Relaxed structures from a DFT study of an adlayer of CH3 on Mo/Si-terminated tetragonal MoSi2(110)

They can include metastable forms and reference structures, such as a clean host or a free molecule. Learned potentials proposed many of the starting structures, and made any amorphous part.

A slab (CH3Mo28Si56), relaxed in rev-vdW-DF2 with the first 42 atoms held:
88
Lattice="12.0174 0 0 -6.0044 10.4182 0 0 0 25" pbc="T T F"
Si 10.746 0.245 6
Mo 8.155 0.744 6
Si 5.564 1.243 6
Si 3.021 1.733 6
Mo 0.43 2.232 6
Si 9.857 2.732 6
Si 7.314 3.222 6
Mo 4.723 3.721 6
Si 2.132 4.22 6
Si -0.411 4.71 6
Mo -3.002 5.209 6
Si 6.424 5.708 6
Si 3.881 6.198 6
Mo 1.29 6.697 6
Si -1.301 7.197 6
Si -3.844 7.686 6
Mo 5.583 8.186 6
Si 2.992 8.685 6
Si 0.449 9.175 6
Mo -2.142 9.674 6
Si -4.733 10.173 6
Mo 0 0 8.274
Si 9.426 0.499 8.274
Si 6.884 0.989 8.274
Mo 4.293 1.488 8.274
Si 1.702 1.988 8.274
Si -0.841 2.477 8.274
Mo 8.585 2.977 8.274
Si 5.994 3.476 8.274
Si 3.451 3.966 8.274
Mo 0.86 4.465 8.274
Si -1.731 4.964 8.274
Si 7.744 5.454 8.274
Mo 5.153 5.953 8.274
Si 2.562 6.452 8.274
Si 0.019 6.942 8.274
Mo -2.572 7.441 8.274
Si 6.854 7.941 8.274
Si 4.312 8.431 8.274
Mo 1.721 8.93 8.274
Si -0.871 9.429 8.274
Si -3.413 9.919 8.274
Mo 8.155 0.746 10.516
Mo 0.432 2.244 10.528
Mo 4.725 3.721 10.519
Mo 9.014 5.209 10.519
Mo 1.287 6.686 10.528
Mo 5.582 8.184 10.515
Mo -2.142 9.674 10.516
Si 10.745 0.244 10.564
Si 5.564 1.244 10.57
Si 3.021 1.733 10.566
Si 9.856 2.731 10.568
Si 7.313 3.221 10.572
Si 2.134 4.219 10.585
Si -0.412 4.709 10.584
Si 6.425 5.709 10.573
Si 3.883 6.199 10.566
Si -1.3 7.197 10.568
Si -3.844 7.686 10.569
Si 2.993 8.687 10.564
Si 0.448 9.178 10.565
Si -4.732 10.17 10.564
Mo 4.287 1.489 12.72
Mo 8.587 2.973 12.721
Mo 5.149 5.958 12.722
Mo -2.568 7.439 12.719
Mo 1.721 8.934 12.71
Mo -6.003 10.417 12.71
Si 9.408 0.503 12.824
Si 6.903 0.993 12.822
Si 1.677 1.961 12.818
Si -0.82 2.453 12.827
Si 5.965 3.482 12.843
Si 3.482 3.966 12.815
Mo 0.863 4.466 12.834
Si -1.766 4.965 12.81
Si 7.77 5.449 12.841
Si 2.546 6.483 12.816
Si 0.049 6.966 12.829
Si 6.836 7.937 12.821
Si 4.332 8.43 12.825
Si -0.89 9.43 12.826
Si -3.393 9.916 12.826
C 0.848 4.487 15.094
H 0.947 3.472 15.502
H -0.095 4.909 15.474
H 1.67 5.097 15.498

A slab (CH3Mo28Si56), relaxed in rev-vdW-DF2 with the first 42 atoms held:
88
Lattice="12.0174 0 0 -6.0044 10.4182 0 0 0 25" pbc="T T F"
Si 10.746 0.245 6
Mo 8.155 0.744 6
Si 5.564 1.243 6
Si 3.021 1.733 6
Mo 0.43 2.232 6
Si 9.857 2.732 6
Si 7.314 3.222 6
Mo 4.723 3.721 6
Si 2.132 4.22 6
Si -0.411 4.71 6
Mo -3.002 5.209 6
Si 6.424 5.708 6
Si 3.881 6.198 6
Mo 1.29 6.697 6
Si -1.301 7.197 6
Si -3.844 7.686 6
Mo 5.583 8.186 6
Si 2.992 8.685 6
Si 0.449 9.175 6
Mo -2.142 9.674 6
Si -4.733 10.173 6
Mo 0 0 8.274
Si 9.426 0.499 8.274
Si 6.884 0.989 8.274
Mo 4.293 1.488 8.274
Si 1.702 1.988 8.274
Si -0.841 2.477 8.274
Mo 8.585 2.977 8.274
Si 5.994 3.476 8.274
Si 3.451 3.966 8.274
Mo 0.86 4.465 8.274
Si -1.731 4.964 8.274
Si 7.744 5.454 8.274
Mo 5.153 5.953 8.274
Si 2.562 6.452 8.274
Si 0.019 6.942 8.274
Mo -2.572 7.441 8.274
Si 6.854 7.941 8.274
Si 4.312 8.431 8.274
Mo 1.721 8.93 8.274
Si -0.871 9.429 8.274
Si -3.413 9.919 8.274
Mo 8.158 0.746 10.51
Mo 0.433 2.232 10.518
Mo 4.722 3.722 10.521
Mo 9.007 5.207 10.504
Mo 1.288 6.694 10.546
Mo 5.591 8.189 10.506
Mo -2.138 9.676 10.521
Si 10.745 0.245 10.568
Si 5.565 1.241 10.57
Si 3.023 1.733 10.572
Si 9.859 2.732 10.566
Si 7.309 3.219 10.565
Si 2.132 4.219 10.586
Si -0.407 4.708 10.579
Si 6.429 5.71 10.562
Si 3.885 6.198 10.556
Si -1.299 7.19 10.578
Si -3.844 7.69 10.56
Si 2.996 8.691 10.56
Si 0.451 9.168 10.58
Si -4.727 10.176 10.565
Mo 0.009 0.004 12.714
Mo 4.294 1.486 12.73
Mo 8.576 2.976 12.714
Mo 5.16 5.967 12.709
Mo -2.584 7.436 12.707
Mo 1.742 8.944 12.719
Si 9.408 0.517 12.82
Si 6.913 0.985 12.81
Si 1.679 2.01 12.821
Si -0.827 2.477 12.822
Si 5.955 3.489 12.826
Mo 0.839 4.444 12.764
Si -1.783 4.974 12.768
Si 7.757 5.446 12.816
Si 2.621 6.506 12.772
Si 6.838 7.943 12.819
Si 4.355 8.446 12.806
Si -0.882 9.412 12.841
Si -3.39 9.913 12.816
Si 3.473 3.969 12.852
Si 0.016 6.986 13.067
H 0.755 5.001 14.76
C 0.325 6.071 14.766
H -0.634 5.969 15.3
H 1.058 6.614 15.381

A slab (CH3Mo28Si56), relaxed in rev-vdW-DF2 with the first 42 atoms held:
88
Lattice="12.0174 0 0 -6.0044 10.4182 0 0 0 25" pbc="T T F"
Si 10.746 0.245 6
Mo 8.155 0.744 6
Si 5.564 1.243 6
Si 3.021 1.733 6
Mo 0.43 2.232 6
Si 9.857 2.732 6
Si 7.314 3.222 6
Mo 4.723 3.721 6
Si 2.132 4.22 6
Si -0.411 4.71 6
Mo -3.002 5.209 6
Si 6.424 5.708 6
Si 3.881 6.198 6
Mo 1.29 6.697 6
Si -1.301 7.197 6
Si -3.844 7.686 6
Mo 5.583 8.186 6
Si 2.992 8.685 6
Si 0.449 9.175 6
Mo -2.142 9.674 6
Si -4.733 10.173 6
Mo 0 0 8.274
Si 9.426 0.499 8.274
Si 6.884 0.989 8.274
Mo 4.293 1.488 8.274
Si 1.702 1.988 8.274
Si -0.841 2.477 8.274
Mo 8.585 2.977 8.274
Si 5.994 3.476 8.274
Si 3.451 3.966 8.274
Mo 0.86 4.465 8.274
Si -1.731 4.964 8.274
Si 7.744 5.454 8.274
Mo 5.153 5.953 8.274
Si 2.562 6.452 8.274
Si 0.019 6.942 8.274
Mo -2.572 7.441 8.274
Si 6.854 7.941 8.274
Si 4.312 8.431 8.274
Mo 1.721 8.93 8.274
Si -0.871 9.429 8.274
Si -3.413 9.919 8.274
Mo 8.158 0.748 10.511
Mo 0.433 2.228 10.513
Mo 4.73 3.717 10.515
Mo 9.012 5.207 10.52
Mo 1.31 6.693 10.495
Mo 5.586 8.185 10.512
Mo -2.142 9.678 10.521
Si 10.743 0.244 10.569
Si 5.567 1.238 10.566
Si 3.021 1.735 10.574
Si 9.862 2.737 10.564
Si 7.316 3.222 10.567
Si 2.131 4.219 10.564
Si -0.401 4.727 10.58
Si 6.422 5.709 10.573
Si 3.874 6.198 10.573
Si -1.287 7.194 10.604
Si -3.845 7.687 10.561
Si 2.99 8.685 10.566
Si 0.453 9.157 10.578
Si -4.732 10.171 10.57
Mo 4.3 1.485 12.726
Mo 8.593 2.982 12.719
Mo 0.863 4.45 12.722
Mo 5.135 5.952 12.727
Mo -2.61 7.446 12.72
Mo 1.724 8.95 12.724
Mo 6.008 10.417 12.72
Si 9.398 0.5 12.816
Si 6.902 1.005 12.805
Si 1.672 1.993 12.824
Si -0.829 2.478 12.805
Si 5.973 3.48 12.817
Si 3.468 3.956 12.796
Si -1.717 5.017 12.805
Si 7.756 5.444 12.821
Si 2.454 6.476 12.835
Si 6.827 7.938 12.82
Si 4.33 8.426 12.803
Si -0.879 9.363 12.801
Si -3.391 9.931 12.819
Si 0.03 6.939 13.427
C -0.168 6.979 15.339
H -0.9 6.226 15.674
H -0.508 7.971 15.678
H 0.799 6.76 15.82

A slab (CH3Mo28Si56), relaxed in rev-vdW-DF2 with the first 42 atoms held:
88
Lattice="12.0174 0 0 -6.0044 10.4182 0 0 0 25" pbc="T T F"
Si 10.746 0.245 6
Mo 8.155 0.744 6
Si 5.564 1.243 6
Si 3.021 1.733 6
Mo 0.43 2.232 6
Si 9.857 2.732 6
Si 7.314 3.222 6
Mo 4.723 3.721 6
Si 2.132 4.22 6
Si -0.411 4.71 6
Mo -3.002 5.209 6
Si 6.424 5.708 6
Si 3.881 6.198 6
Mo 1.29 6.697 6
Si -1.301 7.197 6
Si -3.844 7.686 6
Mo 5.583 8.186 6
Si 2.992 8.685 6
Si 0.449 9.175 6
Mo -2.142 9.674 6
Si -4.733 10.173 6
Mo 0 0 8.274
Si 9.426 0.499 8.274
Si 6.884 0.989 8.274
Mo 4.293 1.488 8.274
Si 1.702 1.988 8.274
Si -0.841 2.477 8.274
Mo 8.585 2.977 8.274
Si 5.994 3.476 8.274
Si 3.451 3.966 8.274
Mo 0.86 4.465 8.274
Si -1.731 4.964 8.274
Si 7.744 5.454 8.274
Mo 5.153 5.953 8.274
Si 2.562 6.452 8.274
Si 0.019 6.942 8.274
Mo -2.572 7.441 8.274
Si 6.854 7.941 8.274
Si 4.312 8.431 8.274
Mo 1.721 8.93 8.274
Si -0.871 9.429 8.274
Si -3.413 9.919 8.274
Mo 8.16 0.737 10.513
Mo 0.437 2.234 10.516
Mo 4.72 3.729 10.524
Mo -2.984 5.205 10.506
Mo 1.29 6.698 10.511
Mo 5.578 8.18 10.524
Mo -2.138 9.675 10.51
Si 10.746 0.246 10.569
Si 5.569 1.242 10.559
Si 3.023 1.737 10.564
Si 9.858 2.73 10.567
Si 7.327 3.231 10.562
Si 2.134 4.222 10.579
Si -0.415 4.712 10.574
Si 6.444 5.705 10.626
Si 3.874 6.2 10.559
Si -1.301 7.196 10.569
Si -3.835 7.672 10.56
Si 2.997 8.681 10.576
Si 0.448 9.169 10.568
Si -4.729 10.175 10.562
Mo 0.005 0.006 12.716
Mo 4.299 1.484 12.711
Mo 8.576 2.968 12.717
Mo 0.857 4.471 12.729
Mo -2.584 7.453 12.718
Mo 1.72 8.919 12.722
Si 9.402 0.498 12.826
Si 6.899 0.968 12.806
Si 1.684 1.998 12.819
Si -0.826 2.483 12.803
Si 5.999 3.45 12.764
Mo 5.163 5.949 12.766
Si 2.554 6.446 12.807
Si 0.037 6.936 12.81
Si 6.863 7.955 12.761
Si 4.349 8.437 12.849
Si -0.898 9.42 12.816
Si -3.396 9.937 12.806
Si 3.484 3.954 12.851
Si -1.821 4.98 12.851
Si 7.736 5.45 13.252
H 5.596 5.866 14.833
C 6.722 5.647 14.909
H 6.76 4.721 15.503
H 7.108 6.498 15.492

A slab (C4H12Mo28Si56), relaxed in rev-vdW-DF2 with the first 42 atoms held:
100
Lattice="12.0174 0 0 -6.0044 10.4182 0 0 0 25" pbc="T T F"
Si 10.746 0.245 6
Mo 8.155 0.744 6
Si 5.564 1.243 6
Si 3.021 1.733 6
Mo 0.43 2.232 6
Si 9.857 2.732 6
Si 7.314 3.222 6
Mo 4.723 3.721 6
Si 2.132 4.22 6
Si -0.411 4.71 6
Mo -3.002 5.209 6
Si 6.424 5.708 6
Si 3.881 6.198 6
Mo 1.29 6.697 6
Si -1.301 7.197 6
Si -3.844 7.686 6
Mo 5.583 8.186 6
Si 2.992 8.685 6
Si 0.449 9.175 6
Mo -2.142 9.674 6
Si -4.733 10.173 6
Mo 0 0 8.274
Si 9.426 0.499 8.274
Si 6.884 0.989 8.274
Mo 4.293 1.488 8.274
Si 1.702 1.988 8.274
Si -0.841 2.477 8.274
Mo 8.585 2.977 8.274
Si 5.994 3.476 8.274
Si 3.451 3.966 8.274
Mo 0.86 4.465 8.274
Si -1.731 4.964 8.274
Si 7.744 5.454 8.274
Mo 5.153 5.953 8.274
Si 2.562 6.452 8.274
Si 0.019 6.942 8.274
Mo -2.572 7.441 8.274
Si 6.854 7.941 8.274
Si 4.312 8.431 8.274
Mo 1.721 8.93 8.274
Si -0.871 9.429 8.274
Si -3.413 9.919 8.274
Mo 8.155 0.754 10.524
Mo 0.431 2.222 10.524
Mo 4.724 3.735 10.526
Mo -2.999 5.209 10.523
Mo 1.29 6.697 10.514
Mo 5.58 8.186 10.524
Mo -2.143 9.659 10.525
Si 10.743 0.245 10.581
Si 5.564 1.242 10.561
Si 3.021 1.734 10.562
Si 9.859 2.732 10.578
Si 7.312 3.222 10.581
Si 2.135 4.221 10.567
Si -0.409 4.71 10.562
Si 6.423 5.71 10.575
Si 3.877 6.199 10.579
Si -1.298 7.196 10.58
Si -3.844 7.685 10.576
Si 2.989 8.685 10.561
Si 0.446 9.174 10.568
Si -4.731 10.173 10.578
Mo 4.293 1.486 12.702
Mo 0.861 4.468 12.711
Mo 1.72 8.924 12.712
Si 9.397 0.471 12.812
Si 6.911 0.96 12.84
Si 1.673 2.012 12.845
Si -0.814 2.506 12.804
Mo 8.593 2.983 12.82
Si 5.958 3.451 12.811
Si 3.482 3.945 12.844
Si -1.745 4.978 12.823
Si 7.758 5.434 12.792
Mo 5.174 5.959 12.816
Si 2.532 6.451 12.822
Si 0.049 6.942 12.822
Mo -2.595 7.433 12.816
Si 6.837 7.96 12.798
Si 4.324 8.414 12.819
Si -0.902 9.445 12.846
Si -3.377 9.945 12.806
Mo 6.001 10.411 12.82
C 8.585 2.98 15.085
C 5.27 5.965 15.08
C -2.679 7.409 15.08
C 5.98 10.398 15.085
H -0.289 0.972 15.484
H 9.249 2.193 15.476
H 7.575 2.782 15.477
H 8.923 3.94 15.499
H 5.823 5.095 15.466
H 4.25 5.918 15.491
H -3.329 6.614 15.474
H 5.748 6.871 15.479
H -1.669 7.244 15.489
H -3.045 8.367 15.477
H 5.263 9.673 15.496
H -5.041 10.135 15.474

A slab (C4H12Mo28Si56), relaxed in rev-vdW-DF2 with the first 42 atoms held:
100
Lattice="12.0174 0 0 -6.0044 10.4182 0 0 0 25" pbc="T T F"
Si 10.746 0.245 6
Mo 8.155 0.744 6
Si 5.564 1.243 6
Si 3.021 1.733 6
Mo 0.43 2.232 6
Si 9.857 2.732 6
Si 7.314 3.222 6
Mo 4.723 3.721 6
Si 2.132 4.22 6
Si -0.411 4.71 6
Mo -3.002 5.209 6
Si 6.424 5.708 6
Si 3.881 6.198 6
Mo 1.29 6.697 6
Si -1.301 7.197 6
Si -3.844 7.686 6
Mo 5.583 8.186 6
Si 2.992 8.685 6
Si 0.449 9.175 6
Mo -2.142 9.674 6
Si -4.733 10.173 6
Mo 0 0 8.274
Si 9.426 0.499 8.274
Si 6.884 0.989 8.274
Mo 4.293 1.488 8.274
Si 1.702 1.988 8.274
Si -0.841 2.477 8.274
Mo 8.585 2.977 8.274
Si 5.994 3.476 8.274
Si 3.451 3.966 8.274
Mo 0.86 4.465 8.274
Si -1.731 4.964 8.274
Si 7.744 5.454 8.274
Mo 5.153 5.953 8.274
Si 2.562 6.452 8.274
Si 0.019 6.942 8.274
Mo -2.572 7.441 8.274
Si 6.854 7.941 8.274
Si 4.312 8.431 8.274
Mo 1.721 8.93 8.274
Si -0.871 9.429 8.274
Si -3.413 9.919 8.274
Mo 8.155 0.745 10.51
Mo 0.431 2.233 10.525
Mo 4.726 3.732 10.527
Mo -3.001 5.218 10.524
Mo 1.288 6.688 10.528
Mo 5.58 8.187 10.527
Mo -2.143 9.659 10.523
Si 10.744 0.246 10.577
Si 5.566 1.242 10.561
Si 3.023 1.732 10.553
Si 9.855 2.732 10.559
Si 7.311 3.22 10.567
Si 2.134 4.22 10.579
Si -0.412 4.709 10.583
Si 6.423 5.709 10.582
Si 3.877 6.2 10.581
Si -1.298 7.195 10.584
Si -3.841 7.685 10.579
Si 2.991 8.687 10.561
Si 0.448 9.176 10.567
Si -4.729 10.171 10.577
Mo 4.291 1.483 12.699
Mo 8.588 2.974 12.71
Mo 1.722 8.937 12.711
Mo 0.011 0.001 12.812
Si 9.397 0.498 12.807
Si 6.907 0.993 12.833
Si 1.692 1.998 12.806
Si -0.831 2.473 12.809
Si 5.959 3.455 12.844
Si 3.48 3.936 12.809
Mo 0.857 4.457 12.822
Si -1.76 4.945 12.822
Si 7.765 5.42 12.817
Mo 5.152 5.961 12.818
Si 2.534 6.485 12.825
Si 0.054 6.971 12.828
Mo -2.585 7.434 12.828
Si 6.834 7.93 12.795
Si 4.333 8.434 12.825
Si -0.897 9.442 12.838
Si -3.385 9.936 12.81
C 0.838 4.468 15.086
C 5.205 5.979 15.085
C -2.651 7.408 15.089
C -5.986 10.407 15.081
H 0.525 0.875 15.489
H 0.579 3.483 15.498
H 1.829 4.745 15.478
H 0.113 5.197 15.481
H 6.061 5.405 15.473
H 4.29 5.512 15.483
H -1.81 6.822 15.493
H -3.579 6.959 15.475
H 5.269 6.996 15.497
H -2.573 8.426 15.498
H -5.469 9.518 15.473
H 5.005 10.396 15.478

A slab (C4H12Mo28Si56), relaxed in rev-vdW-DF2 with the first 42 atoms held:
100
Lattice="12.0174 0 0 -6.0044 10.4182 0 0 0 25" pbc="T T F"
Si 10.746 0.245 6
Mo 8.155 0.744 6
Si 5.564 1.243 6
Si 3.021 1.733 6
Mo 0.43 2.232 6
Si 9.857 2.732 6
Si 7.314 3.222 6
Mo 4.723 3.721 6
Si 2.132 4.22 6
Si -0.411 4.71 6
Mo -3.002 5.209 6
Si 6.424 5.708 6
Si 3.881 6.198 6
Mo 1.29 6.697 6
Si -1.301 7.197 6
Si -3.844 7.686 6
Mo 5.583 8.186 6
Si 2.992 8.685 6
Si 0.449 9.175 6
Mo -2.142 9.674 6
Si -4.733 10.173 6
Mo 0 0 8.274
Si 9.426 0.499 8.274
Si 6.884 0.989 8.274
Mo 4.293 1.488 8.274
Si 1.702 1.988 8.274
Si -0.841 2.477 8.274
Mo 8.585 2.977 8.274
Si 5.994 3.476 8.274
Si 3.451 3.966 8.274
Mo 0.86 4.465 8.274
Si -1.731 4.964 8.274
Si 7.744 5.454 8.274
Mo 5.153 5.953 8.274
Si 2.562 6.452 8.274
Si 0.019 6.942 8.274
Mo -2.572 7.441 8.274
Si 6.854 7.941 8.274
Si 4.312 8.431 8.274
Mo 1.721 8.93 8.274
Si -0.871 9.429 8.274
Si -3.413 9.919 8.274
Mo 8.155 0.745 10.511
Mo 0.431 2.233 10.524
Mo 4.726 3.732 10.527
Mo -3 5.218 10.524
Mo 1.288 6.688 10.528
Mo 5.58 8.187 10.528
Mo -2.143 9.659 10.523
Si 10.744 0.246 10.578
Si 5.567 1.242 10.56
Si 3.023 1.732 10.553
Si 9.855 2.732 10.559
Si 7.311 3.22 10.567
Si 2.135 4.22 10.579
Si -0.412 4.709 10.584
Si 6.423 5.709 10.582
Si 3.877 6.2 10.58
Si -1.299 7.195 10.584
Si -3.842 7.685 10.579
Si 2.991 8.687 10.562
Si 0.448 9.176 10.567
Si -4.729 10.172 10.576
Mo 4.291 1.483 12.699
Mo 8.587 2.974 12.711
Mo 1.722 8.936 12.711
Mo 0.011 0.002 12.813
Si 9.398 0.498 12.808
Si 6.907 0.992 12.833
Si 1.693 1.998 12.806
Si -0.831 2.475 12.809
Si 5.959 3.454 12.843
Si 3.48 3.936 12.811
Mo 0.857 4.457 12.821
Si -1.762 4.947 12.825
Si 7.763 5.419 12.816
Mo 5.152 5.961 12.819
Si 2.534 6.486 12.822
Si 0.055 6.969 12.828
Mo -2.586 7.436 12.828
Si 6.835 7.931 12.796
Si 4.334 8.433 12.826
Si -0.898 9.44 12.84
Si -3.385 9.938 12.806
C 0.835 4.471 15.085
C 5.203 5.976 15.085
C -2.644 7.41 15.089
C -5.989 10.401 15.081
H 0.455 0.904 15.49
H 0.635 3.473 15.499
H 1.807 4.809 15.479
H 0.066 5.154 15.478
H 6.012 5.34 15.476
H 4.255 5.581 15.482
H -3.505 6.848 15.48
H -1.732 6.938 15.491
H 5.342 6.986 15.496
H -2.694 8.431 15.494
H -5.406 9.552 15.47
H 5.006 10.312 15.479

A slab (C4H12Mo28Si56), relaxed in rev-vdW-DF2 with the first 42 atoms held:
100
Lattice="12.0174 0 0 -6.0044 10.4182 0 0 0 25" pbc="T T F"
Si 10.746 0.245 6
Mo 8.155 0.744 6
Si 5.564 1.243 6
Si 3.021 1.733 6
Mo 0.43 2.232 6
Si 9.857 2.732 6
Si 7.314 3.222 6
Mo 4.723 3.721 6
Si 2.132 4.22 6
Si -0.411 4.71 6
Mo -3.002 5.209 6
Si 6.424 5.708 6
Si 3.881 6.198 6
Mo 1.29 6.697 6
Si -1.301 7.197 6
Si -3.844 7.686 6
Mo 5.583 8.186 6
Si 2.992 8.685 6
Si 0.449 9.175 6
Mo -2.142 9.674 6
Si -4.733 10.173 6
Mo 0 0 8.274
Si 9.426 0.499 8.274
Si 6.884 0.989 8.274
Mo 4.293 1.488 8.274
Si 1.702 1.988 8.274
Si -0.841 2.477 8.274
Mo 8.585 2.977 8.274
Si 5.994 3.476 8.274
Si 3.451 3.966 8.274
Mo 0.86 4.465 8.274
Si -1.731 4.964 8.274
Si 7.744 5.454 8.274
Mo 5.153 5.953 8.274
Si 2.562 6.452 8.274
Si 0.019 6.942 8.274
Mo -2.572 7.441 8.274
Si 6.854 7.941 8.274
Si 4.312 8.431 8.274
Mo 1.721 8.93 8.274
Si -0.871 9.429 8.274
Si -3.413 9.919 8.274
Mo 8.153 0.732 10.527
Mo 0.426 2.219 10.524
Mo 4.721 3.708 10.521
Mo -3.001 5.222 10.521
Mo 1.295 6.711 10.524
Mo 5.585 8.198 10.526
Mo -2.142 9.674 10.526
Si 10.745 0.245 10.586
Si 5.566 1.242 10.577
Si 3.021 1.732 10.58
Si 9.858 2.731 10.561
Si 7.313 3.223 10.56
Si 2.132 4.22 10.56
Si -0.412 4.709 10.559
Si 6.425 5.707 10.561
Si 3.88 6.197 10.562
Si -1.3 7.197 10.579
Si -3.845 7.688 10.578
Si 2.992 8.686 10.585
Si 0.451 9.175 10.58
Si -4.734 10.173 10.582
Mo 8.588 2.978 12.702
Mo 0.859 4.463 12.704
Mo 5.149 5.95 12.702
Si 9.398 0.514 12.83
Si 6.914 1.02 12.814
Mo 4.29 1.477 12.821
Si 1.685 2.009 12.807
Si -0.816 2.487 12.836
Si 5.973 3.496 12.825
Si 3.472 3.984 12.819
Si -1.752 4.942 12.815
Si 7.767 5.434 12.829
Si 2.533 6.441 12.841
Si 0.032 6.916 12.805
Mo -2.568 7.447 12.819
Si 6.82 7.911 12.814
Si 4.34 8.411 12.823
Mo 1.708 8.936 12.829
Si -0.886 9.429 12.804
Si -3.392 9.913 12.812
Mo -5.994 10.41 12.828
C 4.246 1.422 15.085
C -2.554 7.487 15.084
C 1.691 8.925 15.091
C -5.961 10.396 15.09
H 5.075 0.814 15.479
H 0.368 0.946 15.497
H 3.31 0.993 15.475
H 4.35 2.436 15.495
H -2.103 6.569 15.489
H -3.583 7.549 15.474
H 1.045 8.131 15.491
H -1.997 8.344 15.488
H 2.706 8.757 15.486
H -5.283 9.622 15.479
H 1.335 9.884 15.495
H 5.051 10.185 15.49

A slab (C7H21Mo28Si56), relaxed in rev-vdW-DF2 with the first 42 atoms held:
112
Lattice="12.0174 0 0 -6.0044 10.4182 0 0 0 25" pbc="T T F"
Si 10.746 0.245 6
Mo 8.155 0.744 6
Si 5.564 1.243 6
Si 3.021 1.733 6
Mo 0.43 2.232 6
Si 9.857 2.732 6
Si 7.314 3.222 6
Mo 4.723 3.721 6
Si 2.132 4.22 6
Si -0.411 4.71 6
Mo -3.002 5.209 6
Si 6.424 5.708 6
Si 3.881 6.198 6
Mo 1.29 6.697 6
Si -1.301 7.197 6
Si -3.844 7.686 6
Mo 5.583 8.186 6
Si 2.992 8.685 6
Si 0.449 9.175 6
Mo -2.142 9.674 6
Si -4.733 10.173 6
Mo 0 0 8.274
Si 9.426 0.499 8.274
Si 6.884 0.989 8.274
Mo 4.293 1.488 8.274
Si 1.702 1.988 8.274
Si -0.841 2.477 8.274
Mo 8.585 2.977 8.274
Si 5.994 3.476 8.274
Si 3.451 3.966 8.274
Mo 0.86 4.465 8.274
Si -1.731 4.964 8.274
Si 7.744 5.454 8.274
Mo 5.153 5.953 8.274
Si 2.562 6.452 8.274
Si 0.019 6.942 8.274
Mo -2.572 7.441 8.274
Si 6.854 7.941 8.274
Si 4.312 8.431 8.274
Mo 1.721 8.93 8.274
Si -0.871 9.429 8.274
Si -3.413 9.919 8.274
Mo 8.155 0.744 10.525
Mo 0.43 2.232 10.525
Mo 4.723 3.721 10.524
Mo -3.002 5.209 10.525
Mo 1.291 6.697 10.525
Mo 5.583 8.186 10.525
Mo -2.142 9.674 10.525
Si 10.745 0.245 10.575
Si 5.565 1.243 10.575
Si 3.019 1.734 10.576
Si 9.858 2.731 10.576
Si 7.313 3.222 10.575
Si 2.133 4.22 10.575
Si -0.413 4.71 10.575
Si 6.426 5.708 10.576
Si 3.88 6.198 10.576
Si -1.299 7.197 10.574
Si -3.845 7.686 10.575
Si 2.993 8.684 10.575
Si 0.447 9.175 10.576
Si -4.731 10.173 10.575
Si 9.4 0.496 12.811
Si 6.91 0.985 12.811
Mo 4.292 1.486 12.811
Si 1.676 1.988 12.813
Si -0.817 2.469 12.812
Mo 8.586 2.971 12.811
Si 5.968 3.475 12.81
Si 3.477 3.962 12.811
Mo 0.859 4.461 12.811
Si -1.755 4.964 12.81
Si 7.77 5.446 12.816
Mo 5.153 5.949 12.81
Si 2.534 6.453 12.815
Si 0.042 6.936 12.809
Mo -2.572 7.437 12.811
Si 6.83 7.94 12.809
Si 4.339 8.423 12.813
Mo 1.719 8.926 12.811
Si -0.895 9.43 12.814
Si -3.388 9.912 12.812
Mo 6.013 10.413 12.811
C 4.292 1.47 15.083
C 8.584 2.959 15.083
C 0.863 4.443 15.083
C 5.151 5.936 15.083
C -2.572 7.421 15.083
C 1.725 8.911 15.083
C 6.014 10.4 15.083
H 5.103 0.835 15.474
H 0.225 0.978 15.492
H 3.344 1.075 15.479
H 9.289 2.211 15.478
H 4.431 2.481 15.493
H 7.585 2.71 15.475
H 1.683 3.82 15.473
H 8.869 3.938 15.492
H -0.079 4.034 15.48
H 5.875 5.205 15.477
H 0.988 5.455 15.493
H 4.159 5.664 15.476
H -1.813 6.726 15.475
H 5.414 6.922 15.492
H -3.549 7.099 15.477
H 2.572 8.324 15.472
H -2.358 8.418 15.493
H 0.802 8.463 15.481
H -5.251 9.699 15.476
H 1.807 9.928 15.492
H 5.034 10.089 15.477
